Crystal record: KAgSnF6 (F-43m)

KAgSnF6 was modelled from KAgSiF6 (F-43m; itself a randomly generated crystal) by replacing Si by Sn.

We optimised the atoms and lattice with plane-wave PBE in VASP, keeping the symmetry. We then ran the hybrid PBE0@PBE (GPAW) on the result. For comparison we relaxed it with the machine-learned potential PET-MAD-S 1.6 and r2SCAN (VASP).

Computing times, on virtual CPUs of a shared server
Method | k-points | One run
PBE (VASP) | 5×5×5 | not given
r2SCAN (VASP) | 5×5×5 | not given
PBE0@PBE (GPAW) | 3×3×3 | 95 s on 2 CPUs
PET-MAD-S 1.6 | n/a | under 1 s on 1 CPU
One run is the wall time to compute the 9-atom cell from scratch, at fixed geometry with those k-points, plus any analysis of its bands, orbitals and charges, which differs between methods.

A machine-learned potential finds that this structure, once disturbed, distorts and gains at least 10 meV per atom.

data_KAgSnF6
_symmetry_space_group_name_H-M 'F-43m'
_symmetry_Int_Tables_number 216
_cell_length_a 8.884
_cell_length_b 8.884
_cell_length_c 8.884
_cell_angle_alpha 90
_cell_angle_beta 90
_cell_angle_gamma 90
loop_
_atom_site_label
_atom_site_fract_x
_atom_site_fract_y
_atom_site_fract_z
F1 0.0239 0.25 0.75
Sn1 0.25 0.25 0.75
K1 0 0 0.5
Ag1 0.25 0.25 0.25

Property | Method and value
Band gap (eV) | PBE gives 1.67, PBE0@PBE gives 4.51, r2SCAN gives 2.17
Formation energy (eV/atom) | PBE gives −2.269, PET-MAD-S 1.6 gives −2.492, r2SCAN gives −2.508
Volume per atom (Å³) | PBE gives 19.47, PET-MAD-S 1.6 gives 18.48, r2SCAN gives 18.44
Bulk modulus (GPa) | PBE gives 35, PET-MAD-S 1.6 gives 44
Harmonic-mean electron mass (m_e) | PBE gives 0.519
Long-wavelength refractive index | PBE gives 1.52

In PBE the gap is direct; the valence edge is mainly Ag d.

At 0 K, PBE finds it unstable, with imaginary vibration at the zone centre (down to 70i cm⁻¹).